Relaxed point defects in TiIrO4 (Cmmm)

Each is one defect in a periodic cell, named by the atoms that it adds and removes. Nearby atoms may have rearranged, and its site needn't be the most stable one. Unless it was free, the lattice is the bulk crystal's, which may come from another functional.

One O vacancy (Ir16O63Ti16), relaxed in r2SCAN:
95
Lattice="6.4244 6.4603 -6.1286 6.4244 -6.4603 -6.1286 -6.4244 -6.4603 -6.1286" pbc="T T T"
O 5.188 -6.43 -16.886
O 6.424 -4.475 -15.383
O 3.217 -7.713 -15.322
Ti 6.424 -6.423 -15.314
O 1.974 -9.698 -13.768
Ir 3.212 -6.461 -13.79
O 5.189 -6.449 -13.799
O 1.978 -3.228 -13.794
O 4.45 -3.237 -13.79
Ir 6.424 -3.241 -13.805
O 8.399 -3.237 -13.79
Ti 3.189 -9.699 -12.257
O 3.217 -7.72 -12.257
O 3.212 -5.207 -12.257
O 6.424 -4.493 -12.257
Ti 3.23 -3.23 -12.257
Ti 9.619 -3.23 -12.257
O 6.424 -1.995 -12.257
O 3.215 -1.256 -12.257
O 9.634 -1.256 -12.257
Ti 6.424 -0.006 -12.257
Ir 0 -9.695 -10.842
O 1.237 0.03 -10.757
O 1.974 -9.698 -10.746
O -1.237 -6.463 -10.734
O 1.237 -6.463 -10.734
Ir 3.212 -6.461 -10.725
O 5.189 -6.449 -10.716
Ir 0 -3.231 -10.706
O 1.978 -3.228 -10.721
O 4.45 -3.237 -10.724
Ir 6.424 -3.241 -10.709
O 8.399 -3.237 -10.724
Ir 3.216 0.001 -10.726
O 5.186 -0.002 -10.729
O 7.663 -0.002 -10.729
Ir 9.633 0.001 -10.726
O 0 -8.426 -9.165
O 3.217 -7.713 -9.193
Ti 0 -6.503 -9.194
Ti 6.424 -6.423 -9.201
O -3.209 -5.204 -9.191
O 3.209 -5.204 -9.191
O 0 -4.487 -9.186
Ti -3.202 -3.233 -9.185
Ti 3.202 -3.233 -9.185
O 0 -1.961 -9.195
O 6.424 -1.966 -9.221
O 3.208 -1.252 -9.193
Ti 6.424 -0.043 -9.192
O 3.215 1.257 -9.195
O 9.633 1.257 -9.195
O 6.424 1.973 -9.2
O 6.424 -4.475 -9.132
Ir -3.209 -6.459 -7.66
O -1.238 -6.462 -7.657
O 1.238 -6.462 -7.657
Ir 3.209 -6.459 -7.66
O -1.969 -3.229 -7.671
Ir 0 -3.228 -7.663
O 1.969 -3.229 -7.671
O 1.235 0.011 -7.67
Ir 3.213 0 -7.661
O 5.188 -0.003 -7.652
O 7.661 -0.003 -7.652
O 4.446 3.232 -7.665
Ir 6.424 3.229 -7.68
O 5.188 -6.43 -7.629
O 4.45 -3.237 -7.64
Ir 6.424 -3.235 -7.544
O -3.193 -5.205 -6.129
O 3.193 -5.205 -6.129
O 0 -4.484 -6.129
Ti 3.236 -3.238 -6.129
O 0 -1.969 -6.129
O 6.424 -1.974 -6.129
O 3.208 -1.259 -6.129
Ti 0 0.001 -6.129
Ti 6.424 0.083 -6.129
O 3.212 1.253 -6.129
O 6.424 1.984 -6.129
O 6.424 4.489 -6.129
Ti 6.424 6.345 -6.129
O -1.969 -3.229 -4.586
Ir 0 -3.228 -4.594
O 1.969 -3.229 -4.586
O 4.45 -3.237 -4.617
O 1.235 0.011 -4.587
Ir 3.213 0 -4.596
O 4.446 3.232 -4.592
Ti -3.202 -3.233 -3.072
Ti 3.202 -3.233 -3.072
O 0 -1.961 -3.063
O 3.208 -1.252 -3.064
O 1.237 0.03 -1.5
